Relaxed structures from a DFT study of interstitial C near the interface of SiO2 on the polar faces of 4H-SiC

They can include metastable forms and reference structures, such as a clean host or a free molecule. Learned potentials proposed many of the starting structures, and made any amorphous part.

A periodic cell (C92H8O63Si120), relaxed in r2SCAN:
283
Lattice="11.0972 0 0 -0.4268 11.089 0 -0.8096 0.6209 25.9901" pbc="T T T"
C 4.087 4.629 0.501
C 4.954 1.627 0.644
C 3.203 7.625 0.615
C 7.984 1.036 0.734
C 0.994 5.298 0.733
C 6.189 6.858 0.702
C 8.3 9.021 0.699
C 10.873 0.106 0.769
C 1.904 2.379 0.758
C 10.031 3.049 0.809
C 7.057 3.883 0.782
C 0.204 8.279 0.794
C 5.327 9.812 0.784
C 2.337 10.559 0.755
C 9.194 6.054 0.856
Si 3.646 2.892 1.228
Si 2.778 5.851 1.159
Si 6.617 2.168 1.345
Si 5.763 5.125 1.293
Si 4.905 8.08 1.331
Si 1.918 8.812 1.329
Si 7.057 10.316 1.268
Si 1.479 0.658 1.38
Si 0.626 3.576 1.388
Si 8.754 4.307 1.417
Si -0.205 6.578 1.441
Si 7.875 7.319 1.368
Si 10.006 9.492 1.373
Si 4.054 11.036 1.359
Si 9.653 1.358 1.5
C 2.768 5.837 3.118
C 6.61 2.142 3.233
C 3.637 2.891 3.158
C 5.745 5.104 3.193
C 7.89 7.315 3.245
C 4.896 8.065 3.214
C 1.922 8.797 3.221
C 7.051 10.304 3.189
C 4.051 11.028 3.237
C 1.485 0.662 3.258
C 9.617 1.378 3.333
C 0.636 3.602 3.265
C 8.748 4.344 3.281
C -0.206 6.564 3.292
C 10.017 9.511 3.255
Si 5.325 3.379 3.837
Si 2.357 4.119 3.816
Si 4.464 6.333 3.818
Si 1.514 7.065 3.846
Si 6.606 8.565 3.838
Si 6.186 0.42 3.856
Si 3.201 1.171 3.852
Si 0.226 1.887 3.919
Si 8.312 2.621 3.894
Si 10.461 4.835 3.895
Si 7.452 5.587 3.859
Si 9.598 7.797 3.89
Si 3.621 9.299 3.858
Si 0.635 10.018 3.873
Si 8.742 10.741 3.896
C 6.181 0.407 5.749
C 5.324 3.371 5.739
C 2.355 4.117 5.729
C 7.452 5.587 5.747
C 4.465 6.334 5.723
C 1.505 7.065 5.742
C 6.6 8.557 5.736
C 3.195 1.164 5.754
C 0.212 1.888 5.792
C 8.307 2.62 5.772
C 10.454 4.84 5.771
C 9.596 7.798 5.77
C 3.618 9.294 5.753
C 0.633 10.02 5.769
C 8.736 10.744 5.776
Si 1.492 0.659 6.398
Si 9.59 1.385 6.384
Si 6.595 2.127 6.375
Si 3.623 2.884 6.381
Si 0.651 3.619 6.378
Si 8.738 4.351 6.371
Si 5.739 5.102 6.357
Si 2.773 5.835 6.377
Si -0.205 6.57 6.369
Si 7.875 7.319 6.362
Si 4.894 8.058 6.366
Si 1.918 8.789 6.384
Si 10.022 9.522 6.396
Si 7.026 10.269 6.392
Si 4.047 11.017 6.384
C 8.737 4.349 8.247
C 5.732 5.102 8.24
C -0.206 6.574 8.245
C 7.869 7.324 8.236
C 1.485 0.66 8.287
C 9.584 1.382 8.255
C 6.587 2.117 8.256
C 3.619 2.876 8.28
C 0.65 3.619 8.255
C 2.764 5.833 8.275
C 4.892 8.055 8.261
C 1.913 8.788 8.274
C 10.018 9.526 8.28
C 7.021 10.271 8.283
C 4.04 11.011 8.28
Si 10.044 3.097 8.847
Si 6.997 3.849 8.834
Si 9.168 6.105 8.826
Si 7.88 0.908 8.911
Si 4.887 1.642 8.933
Si 1.915 2.391 8.919
Si 4.038 4.599 8.912
Si 1.057 5.337 8.907
Si 6.17 6.822 8.885
Si 3.193 7.557 8.911
Si 0.204 8.292 8.9
Si 8.303 9.037 8.901
Si 5.314 9.775 8.915
Si 2.337 10.513 8.911
Si -0.658 11.257 8.906
C 10.05 3.085 10.708
C 6.985 3.837 10.684
C 9.163 6.11 10.675
C 7.88 0.911 10.82
C 1.906 2.398 10.824
C 4.037 4.6 10.818
C 1.049 5.332 10.815
C 6.167 6.82 10.781
C 3.193 7.558 10.817
C 0.195 8.285 10.791
C 8.298 9.034 10.795
C 5.31 9.774 10.819
C 2.327 10.513 10.798
C -0.667 11.264 10.797
C 4.88 1.64 10.862
Si 8.732 4.344 11.101
Si 1.472 0.664 11.406
Si 9.587 1.416 11.449
Si 6.606 2.151 11.445
Si 5.771 5.082 11.384
Si 2.76 5.833 11.446
Si -0.259 6.551 11.4
Si 7.882 7.289 11.389
Si 1.897 8.789 11.418
Si 10.014 9.532 11.398
Si 7.021 10.268 11.435
Si 3.598 2.891 11.491
Si 0.602 3.611 11.452
Si 4.901 8.05 11.457
Si 4.021 10.986 11.472
C 8.733 4.327 12.825
C 1.472 0.665 13.263
C 5.809 5.067 13.265
C 2.771 5.846 13.348
C -0.291 6.524 13.305
C 7.897 7.259 13.287
C 1.875 8.785 13.294
C 10.013 9.548 13.268
C 7.018 10.265 13.321
C 9.58 1.442 13.427
C 6.615 2.159 13.378
C 0.556 3.612 13.403
C 4.914 8.042 13.398
C 4.014 10.966 13.391
C 3.573 2.909 13.45
Si 7.63 5.426 13.8
Si 8.35 2.867 13.881
Si 5.338 3.393 13.941
Si 10.188 4.781 13.854
Si 4.537 6.285 13.9
Si 1.416 7.062 13.897
Si 9.59 7.806 13.856
Si 0.615 10.034 13.887
Si 8.724 10.769 13.925
Si 6.163 0.408 13.953
Si 3.16 1.135 13.953
Si 0.221 1.862 13.991
Si 2.233 4.184 14.035
Si 6.656 8.514 13.96
Si 3.554 9.201 14.031
C 8.711 4.394 15.149
H 1.265 7.138 15.344
O 4.728 6.139 15.531
O 9.528 7.949 15.489
O 0.675 10.202 15.535
O 6.039 0.384 15.568
O 2.959 1.022 15.585
O 5.485 3.588 15.575
O 6.977 8.56 15.595
O 8.723 10.524 15.559
O 0.426 1.648 15.654
O 1.951 4.476 15.651
O 3.337 8.916 15.651
Si 8.472 9.015 16.129
Si 1.536 0.538 16.216
H 8.69 4.431 16.233
Si 5.131 4.881 16.474
Si 6.189 0.686 17.13
H 10.386 1.693 17.087
Si 2.363 5.11 17.093
O 2.421 6.726 17.109
Si 3.085 8.214 17.108
O 7.425 1.702 17.308
O 3.839 4.519 17.378
O 6.213 5.279 17.588
O 4.85 1.393 17.721
O 8.723 8.987 17.7
O 4.546 8.115 17.788
O 1.239 11.502 17.815
O 10.001 1.476 17.949
O 6.046 10.354 17.86
O 2.115 9.098 18.056
O 1.48 4.557 18.336
Si 8.585 2.099 18.356
O 8.669 3.726 18.389
O 8.873 6.44 18.488
Si 5.561 9.021 18.645
Si 8.386 7.942 18.883
Si 1.484 10.315 18.92
Si 4.544 2.166 19.116
O 6.785 8.064 19.079
Si 5.77 5.019 19.164
O 2.99 2.57 19.264
O 5.47 3.444 19.342
Si 8.576 5.059 19.298
Si 1.89 3.673 19.649
H 4.688 5.875 19.638
O 0.053 9.997 19.583
O 8.166 1.48 19.792
O 7.123 5.265 19.99
O 4.814 9.51 19.978
O 0.554 2.927 20.186
O 9.174 8.383 20.207
O 2.487 10.66 20.167
O 4.973 1.127 20.27
Si -0.982 9.576 20.748
Si 4.043 10.737 20.667
O 2.425 4.625 20.878
C 9.553 4.807 20.87
O 9.135 10.778 21.204
Si 8.667 1.034 21.257
Si -0.421 3.391 21.405
O 9.128 5.551 21.745
O 9.668 2.2 21.792
O 0.925 6.549 21.816
O -0.126 9.005 21.999
O 7.342 0.865 22.189
Si 1.663 5.159 22.22
O 4.504 10.643 22.218
O 0.538 4.014 22.584
Si 0.235 7.653 22.789
Si 5.617 11.484 23.064
O 9.981 7.058 23.435
O 2.582 5.497 23.504
O 5.228 1.544 23.824
O 1.284 7.927 23.985
O 8.867 4.475 24.132
O 4.172 3.699 24.23
O 5.112 5.999 24.313
O 4.02 8.229 24.273
O 6.736 8.24 24.274
O 2.441 10.149 24.346
O 8.721 10.41 24.328
O 6.165 10.629 24.307
O 0.022 11.236 24.332
O 2.631 1.608 24.37
O 9.817 2.062 24.362
Si 9.586 5.917 24.502
Si 3.723 5.171 24.612
Si 4.1 2.201 24.75
Si 5.379 7.516 24.824
Si 2.523 8.591 24.761
Si 7.346 9.672 24.834
Si 1.522 11.334 24.905
Si 9.66 11.641 24.897
Si 8.826 3.14 25.071
O 7.475 2.143 25.326
O -0.087 5.657 25.297
O 8.494 6.713 25.402
H 1.006 3.014 25.654
H 6.292 4.496 25.678
H -0.634 8.844 25.688
H 4.489 10.445 25.682

A periodic cell (C92H8O63Si120), relaxed in r2SCAN:
283
Lattice="11.0972 0 0 -0.4268 11.089 0 -0.8096 0.6209 25.9901" pbc="T T T"
C 4.055 4.641 0.504
C 4.922 1.64 0.649
C 3.161 7.633 0.616
C 7.953 1.05 0.727
C 0.966 5.309 0.721
C 6.149 6.871 0.693
C 8.268 9.036 0.692
C 10.842 0.121 0.755
C 1.878 2.389 0.755
C 10.007 3.059 0.775
C 7.025 3.897 0.771
C 9.178 6.075 0.804
C 0.175 8.297 0.796
C 5.295 9.824 0.776
C 2.309 10.568 0.755
Si 3.617 2.904 1.234
Si 2.747 5.86 1.166
Si 6.588 2.182 1.343
Si 5.732 5.137 1.291
Si 7.847 7.329 1.343
Si 4.869 8.093 1.326
Si 1.887 8.826 1.337
Si 7.026 10.329 1.263
Si 1.45 0.669 1.375
Si 0.598 3.586 1.377
Si 8.731 4.325 1.381
Si -0.232 6.592 1.429
Si 9.975 9.508 1.369
Si 4.025 11.049 1.36
Si 9.625 1.373 1.486
C 2.744 5.849 3.12
C 6.588 2.156 3.23
C 3.613 2.904 3.16
C 5.722 5.117 3.19
C 7.869 7.324 3.226
C 4.87 8.077 3.21
C 1.898 8.81 3.225
C 7.027 10.317 3.184
C 4.027 11.04 3.238
C 1.461 0.674 3.255
C 9.595 1.394 3.322
C 0.612 3.615 3.256
C 8.729 4.362 3.254
C -0.228 6.577 3.282
C 9.993 9.527 3.251
Si 5.303 3.392 3.839
Si 2.333 4.131 3.817
Si 7.432 5.599 3.849
Si 4.442 6.346 3.819
Si 1.49 7.077 3.847
Si 6.585 8.576 3.83
Si 6.164 0.434 3.856
Si 3.177 1.183 3.853
Si 0.203 1.901 3.915
Si 8.292 2.638 3.884
Si 10.438 4.849 3.886
Si 9.575 7.81 3.882
Si 3.599 9.311 3.861
Si 0.612 10.031 3.875
Si 8.719 10.756 3.892
C 6.164 0.421 5.75
C 5.306 3.384 5.74
C 2.337 4.129 5.73
C 7.436 5.599 5.741
C 4.448 6.346 5.724
C 1.487 7.077 5.743
C 6.584 8.569 5.731
C 3.178 1.176 5.756
C 0.194 1.901 5.79
C 8.291 2.635 5.766
C 10.437 4.853 5.766
C 9.579 7.811 5.766
C 3.601 9.307 5.756
C 0.615 10.033 5.77
C 8.718 10.759 5.774
Si 1.475 0.672 6.402
Si 9.573 1.399 6.385
Si 6.58 2.141 6.376
Si 3.606 2.896 6.385
Si 0.633 3.632 6.38
Si 8.722 4.364 6.371
Si 5.723 5.114 6.36
Si 2.756 5.848 6.381
Si -0.222 6.582 6.37
Si 7.859 7.331 6.361
Si 4.878 8.07 6.369
Si 1.901 8.801 6.388
Si 10.004 9.535 6.397
Si 7.009 10.281 6.393
Si 4.031 11.029 6.389
C 8.725 4.361 8.249
C 5.721 5.115 8.244
C -0.218 6.585 8.247
C 7.857 7.335 8.237
C 1.473 0.674 8.291
C 9.571 1.395 8.257
C 6.576 2.13 8.259
C 3.608 2.889 8.285
C 0.639 3.632 8.259
C 2.753 5.845 8.28
C 4.881 8.067 8.265
C 1.901 8.8 8.279
C 10.006 9.539 8.281
C 7.009 10.283 8.285
C 4.029 11.024 8.286
Si 6.987 3.861 8.841
Si 9.157 6.117 8.831
Si 7.869 0.921 8.917
Si 4.877 1.655 8.941
Si 1.904 2.405 8.928
Si 10.034 3.11 8.854
Si 4.028 4.612 8.921
Si 1.047 5.35 8.915
Si 6.159 6.834 8.891
Si 3.183 7.569 8.919
Si 0.192 8.304 8.904
Si 8.291 9.049 8.905
Si 5.303 9.787 8.923
Si 2.325 10.526 8.918
Si -0.67 11.27 8.911
C 10.046 3.097 10.716
C 6.979 3.85 10.692
C 9.156 6.121 10.68
C 7.873 0.924 10.828
C 1.902 2.411 10.835
C 4.032 4.611 10.829
C 1.046 5.345 10.826
C 6.161 6.831 10.789
C 3.187 7.569 10.826
C 0.188 8.297 10.795
C 8.291 9.046 10.799
C 5.304 9.785 10.828
C 2.321 10.526 10.807
C -0.674 11.276 10.803
C 4.874 1.652 10.871
Si 8.727 4.356 11.111
Si 1.466 0.677 11.418
Si 5.765 5.094 11.398
Si -0.263 6.563 11.406
Si 7.876 7.301 11.396
Si 1.891 8.8 11.427
Si 10.008 9.544 11.404
Si 7.016 10.28 11.444
Si 9.582 1.428 11.46
Si 6.6 2.165 11.457
Si 3.595 2.902 11.508
Si 0.598 3.623 11.467
Si 2.759 5.845 11.466
Si 4.896 8.061 11.471
Si 4.015 10.999 11.484
C 8.733 4.339 12.835
C 1.47 0.677 13.276
C 5.809 5.079 13.279
C -0.291 6.534 13.309
C 7.895 7.271 13.294
C 1.872 8.795 13.301
C 10.01 9.559 13.273
C 7.018 10.277 13.331
C 9.578 1.453 13.44
C 6.614 2.175 13.392
C 0.559 3.626 13.424
C 2.778 5.858 13.374
C 4.915 8.054 13.415
C 4.013 10.979 13.406
C 3.576 2.919 13.473
Si 7.63 5.438 13.81
Si 8.349 2.879 13.894
Si 10.189 4.794 13.865
Si 4.55 6.298 13.937
Si 1.415 7.073 13.911
Si 9.59 7.816 13.86
Si 0.612 10.044 13.895
Si 8.724 10.778 13.939
Si 6.164 0.422 13.964
Si 3.157 1.145 13.975
Si 0.219 1.872 14.009
Si 5.342 3.41 13.972
Si 6.657 8.527 13.974
Si 3.55 9.213 14.044
Si 2.241 4.194 14.062
C 8.711 4.41 15.16
H 1.252 7.148 15.357
O 9.533 7.95 15.492
O 0.665 10.206 15.541
O 6.059 0.399 15.579
O 2.951 1.022 15.607
O 5.505 3.619 15.605
O 4.796 6.163 15.567
O 6.985 8.567 15.609
O 8.729 10.524 15.573
O 0.42 1.651 15.671
O 1.991 4.474 15.682
O 3.322 8.93 15.659
Si 8.483 9.014 16.144
Si 1.525 0.536 16.236
H 8.691 4.452 16.245
Si 5.185 4.91 16.533
Si 6.247 0.726 17.133
H 10.402 1.689 17.145
Si 2.397 5.125 17.123
O 2.438 6.739 17.106
Si 3.069 8.238 17.125
O 7.465 1.781 17.264
O 3.883 4.567 17.425
O 4.914 1.428 17.736
O 6.282 5.266 17.662
O 8.757 8.97 17.712
O 4.536 8.182 17.793
O 1.2 11.491 17.836
O 6.111 10.393 17.87
O 9.994 1.488 18
O 2.072 9.11 18.053
Si 8.589 2.165 18.361
O 1.514 4.553 18.356
O 8.754 3.785 18.464
Si 5.585 9.059 18.638
O 8.953 6.485 18.684
Si 8.397 7.989 18.941
O 6.784 8.055 19.049
Si 1.46 10.309 18.951
Si 4.56 2.181 19.127
O 2.98 2.506 19.191
Si 5.892 5.018 19.258
O 5.46 3.471 19.412
Si 8.724 5.072 19.452
Si 1.901 3.608 19.632
H 4.863 5.93 19.747
O 0.042 10.054 19.676
O 8.059 1.537 19.758
O 4.866 9.55 19.985
O 7.254 5.184 20.124
O 0.522 2.943 20.177
O 2.499 10.645 20.171
O 4.961 1.147 20.293
O 9.062 8.573 20.281
O 1.445 7.236 20.392
O 9.846 4.871 20.598
Si 4.049 10.748 20.67
Si 10.037 9.747 20.811
O 2.539 4.429 20.908
Si 8.59 1.218 21.245
O 9.145 11.025 21.224
Si -0.515 3.582 21.261
C 1.133 6.809 21.497
O 9.481 2.5 21.703
Si 1.73 5.123 22.14
O 7.297 0.976 22.204
O -0.369 9.193 22.174
O 4.498 10.656 22.226
O 0.417 4.182 22.47
Si 0.121 7.776 22.754
Si 5.592 11.524 23.064
O 9.97 6.811 23.189
O 2.524 5.487 23.51
O 5.188 1.554 23.845
O 1.145 7.942 24.012
O 8.837 4.476 24.092
O 4.13 3.708 24.233
O 9.757 2.044 24.306
O 5.072 6.003 24.306
O 3.928 8.194 24.26
O 6.672 8.253 24.275
O 2.383 10.139 24.333
O 8.7 10.389 24.326
O 6.155 10.658 24.294
O -0.009 11.252 24.333
O 2.598 1.612 24.373
Si 9.595 5.892 24.464
Si 3.681 5.179 24.615
Si 4.06 2.212 24.76
Si 5.313 7.525 24.816
Si 2.437 8.582 24.759
Si 7.31 9.68 24.829
Si 1.489 11.338 24.904
Si 9.622 11.639 24.88
Si 8.792 3.135 25.036
O 7.437 2.155 25.317
O -0.089 5.683 25.278
O 8.554 6.781 25.345
H 0.988 3.021 25.65
H 6.246 4.504 25.667
H -0.655 8.872 25.691
H 4.453 10.458 25.674

A periodic cell (C92H8O63Si120, charge +1, net moment 1 μB), relaxed in r2SCAN:
283
Lattice="11.0972 0 0 -0.4268 11.089 0 -0.8096 0.6209 25.9901" pbc="T T T"
C 4.053 4.64 0.503
C 4.921 1.641 0.638
C 3.158 7.627 0.612
C 10.84 0.117 0.75
C 7.951 1.046 0.725
C 0.967 5.305 0.72
C 6.15 6.867 0.69
C 8.266 9.034 0.69
C 2.308 10.564 0.749
C 1.877 2.385 0.75
C 10.006 3.057 0.767
C 7.024 3.894 0.767
C 9.176 6.071 0.803
C 0.174 8.293 0.792
C 5.294 9.82 0.772
Si 3.615 2.899 1.235
Si 2.745 5.857 1.172
Si 6.588 2.179 1.341
Si 5.735 5.135 1.295
Si 7.847 7.328 1.344
Si 4.872 8.091 1.327
Si 1.885 8.824 1.337
Si 7.024 10.326 1.266
Si 1.449 0.665 1.373
Si 0.597 3.581 1.376
Si 8.729 4.321 1.382
Si -0.234 6.589 1.429
Si 9.972 9.505 1.371
Si 4.025 11.047 1.356
Si 9.623 1.37 1.486
C 2.744 5.847 3.118
C 6.587 2.154 3.226
C 3.612 2.902 3.156
C 5.721 5.115 3.189
C 7.869 7.322 3.224
C 4.87 8.075 3.207
C 1.897 8.808 3.222
C 9.992 9.525 3.249
C 7.026 10.315 3.183
C 4.027 11.039 3.232
C 1.46 0.671 3.251
C 9.594 1.392 3.319
C 0.611 3.613 3.252
C 8.728 4.359 3.252
C -0.229 6.575 3.279
Si 5.303 3.389 3.839
Si 2.332 4.128 3.818
Si 7.432 5.597 3.85
Si 4.442 6.344 3.821
Si 1.489 7.075 3.847
Si 6.585 8.574 3.831
Si 6.163 0.432 3.856
Si 3.176 1.181 3.852
Si 0.202 1.899 3.915
Si 8.291 2.635 3.884
Si 10.437 4.847 3.887
Si 9.574 7.808 3.883
Si 3.599 9.31 3.86
Si 0.611 10.03 3.875
Si 8.718 10.755 3.892
C 6.163 0.419 5.748
C 5.306 3.383 5.738
C 2.336 4.128 5.728
C 7.436 5.598 5.74
C 4.447 6.345 5.723
C 1.487 7.076 5.741
C 6.583 8.567 5.729
C 3.177 1.175 5.754
C 0.194 1.9 5.788
C 8.29 2.634 5.764
C 10.436 4.852 5.764
C 9.578 7.81 5.764
C 3.601 9.306 5.753
C 0.615 10.032 5.768
C 8.718 10.758 5.772
Si 1.475 0.671 6.401
Si 9.573 1.398 6.385
Si 6.579 2.14 6.376
Si 3.606 2.895 6.385
Si 0.633 3.631 6.38
Si 8.721 4.363 6.371
Si 5.723 5.113 6.36
Si 2.756 5.846 6.381
Si -0.223 6.58 6.37
Si 7.859 7.329 6.361
Si 4.878 8.069 6.369
Si 1.901 8.8 6.388
Si 10.004 9.534 6.397
Si 7.009 10.28 6.393
Si 4.031 11.028 6.388
C 8.725 4.361 8.248
C 5.721 5.115 8.243
C -0.218 6.585 8.246
C 7.856 7.335 8.237
C 1.473 0.674 8.29
C 9.571 1.395 8.257
C 6.575 2.13 8.259
C 3.607 2.889 8.284
C 0.639 3.632 8.258
C 2.753 5.845 8.279
C 4.881 8.067 8.264
C 1.901 8.8 8.278
C 10.006 9.539 8.28
C 7.009 10.283 8.284
C 4.029 11.024 8.285
Si 6.987 3.861 8.841
Si 9.157 6.117 8.831
Si 7.869 0.921 8.917
Si 4.877 1.655 8.941
Si 1.904 2.404 8.928
Si 10.034 3.11 8.854
Si 4.028 4.611 8.921
Si 1.048 5.349 8.915
Si 6.159 6.834 8.892
Si 3.183 7.568 8.919
Si 0.193 8.304 8.904
Si 8.292 9.049 8.905
Si 5.303 9.787 8.923
Si 2.326 10.526 8.918
Si -0.669 11.269 8.911
C 10.046 3.098 10.717
C 6.979 3.851 10.693
C 9.157 6.123 10.68
C 7.873 0.925 10.828
C 1.902 2.412 10.835
C 4.032 4.612 10.829
C 1.046 5.346 10.826
C 6.161 6.832 10.79
C 3.187 7.57 10.827
C 0.188 8.298 10.795
C 8.291 9.047 10.8
C 5.304 9.786 10.828
C 2.321 10.527 10.807
C -0.673 11.277 10.803
C 4.874 1.653 10.871
Si 8.726 4.359 11.112
Si 1.466 0.678 11.419
Si 5.765 5.096 11.399
Si -0.264 6.565 11.408
Si 7.876 7.303 11.398
Si 1.891 8.802 11.427
Si 10.007 9.546 11.405
Si 7.015 10.281 11.445
Si 9.581 1.429 11.46
Si 6.6 2.167 11.457
Si 3.595 2.904 11.508
Si 0.598 3.625 11.467
Si 2.759 5.846 11.466
Si 4.896 8.063 11.472
Si 4.015 11.001 11.484
C 8.734 4.34 12.836
C 1.471 0.679 13.278
C 5.81 5.081 13.282
C -0.29 6.536 13.311
C 7.896 7.273 13.297
C 1.873 8.797 13.303
C 10.011 9.56 13.275
C 7.018 10.279 13.332
C 9.579 1.456 13.439
C 6.614 2.176 13.392
C 0.561 3.628 13.426
C 2.778 5.859 13.376
C 4.915 8.056 13.417
C 4.014 10.981 13.407
C 3.577 2.921 13.473
Si 7.631 5.441 13.812
Si 8.349 2.881 13.894
Si 10.189 4.796 13.867
Si 4.55 6.3 13.938
Si 1.415 7.075 13.912
Si 9.591 7.818 13.862
Si 0.613 10.045 13.897
Si 8.724 10.782 13.938
Si 6.165 0.424 13.964
Si 3.159 1.148 13.974
Si 0.218 1.875 14.008
Si 5.342 3.412 13.973
Si 6.658 8.529 13.976
Si 3.551 9.217 14.041
Si 2.243 4.196 14.06
C 8.712 4.411 15.161
H 1.256 7.148 15.36
O 9.534 7.955 15.496
O 0.668 10.208 15.546
O 6.06 0.403 15.582
O 2.954 1.028 15.609
O 5.505 3.62 15.608
O 4.788 6.163 15.572
O 6.985 8.573 15.613
O 8.73 10.532 15.574
O 0.418 1.655 15.673
O 1.996 4.475 15.686
O 3.322 8.938 15.662
Si 8.484 9.021 16.14
Si 1.527 0.542 16.229
H 8.691 4.453 16.247
Si 5.189 4.91 16.533
Si 6.246 0.737 17.131
H 10.4 1.676 17.133
Si 2.407 5.131 17.117
O 2.438 6.746 17.125
Si 3.075 8.245 17.12
O 7.469 1.788 17.268
O 3.888 4.571 17.436
O 4.918 1.452 17.735
O 6.286 5.266 17.665
O 8.758 8.983 17.712
O 4.539 8.186 17.797
O 1.206 11.503 17.835
O 6.101 10.408 17.883
O 10.008 1.496 18
O 2.082 9.107 18.071
Si 8.598 2.162 18.36
O 1.522 4.573 18.368
O 8.765 3.782 18.486
Si 5.583 9.067 18.641
O 8.963 6.496 18.685
Si 8.393 7.998 18.932
Si 1.477 10.328 18.942
Si 4.576 2.193 19.132
O 6.784 8.063 19.052
O 2.992 2.518 19.223
Si 5.898 5.03 19.26
O 5.463 3.487 19.436
Si 8.725 5.083 19.448
Si 1.9 3.612 19.624
O 0.068 10.031 19.681
O 8.073 1.52 19.756
H 4.873 5.946 19.751
O 4.861 9.545 19.995
O 7.262 5.199 20.128
O 0.532 2.954 20.196
O 2.505 10.659 20.174
O 4.979 1.15 20.288
O 9.063 8.58 20.278
O 1.355 7.18 20.397
O 9.863 4.898 20.597
Si 4.058 10.757 20.672
Si 10.037 9.755 20.794
O 2.52 4.469 20.912
Si 8.591 1.215 21.246
Si -0.533 3.588 21.25
O 9.175 11.037 21.239
C 1.093 6.787 21.481
O 9.47 2.513 21.697
O -0.348 9.162 22.148
O 7.305 0.969 22.206
Si 1.743 5.051 22.195
O 4.494 10.671 22.232
O 0.395 4.199 22.482
Si 0.076 7.788 22.823
Si 5.593 11.535 23.07
O 9.964 6.787 23.183
O 2.526 5.535 23.5
O 5.199 1.585 23.836
O 1.182 7.907 23.974
O 8.843 4.457 24.077
O 4.05 3.705 24.199
O 9.76 2.034 24.295
O 5.074 5.992 24.302
O 3.934 8.18 24.251
O 6.673 8.253 24.268
O 2.365 10.119 24.319
O 8.697 10.379 24.317
O 6.148 10.662 24.297
O -0.014 11.232 24.325
O 2.6 1.588 24.356
Si 9.582 5.865 24.479
Si 3.685 5.183 24.632
Si 4.051 2.211 24.752
Si 5.323 7.517 24.817
Si 2.456 8.577 24.768
Si 7.303 9.682 24.83
Si 1.483 11.325 24.902
Si 9.62 11.63 24.879
Si 8.793 3.119 25.035
O 7.441 2.14 25.313
O -0.087 5.697 25.268
O 8.54 6.762 25.337
H 0.988 3.014 25.645
H 6.25 4.501 25.662
H -0.664 8.876 25.687
H 4.457 10.456 25.669
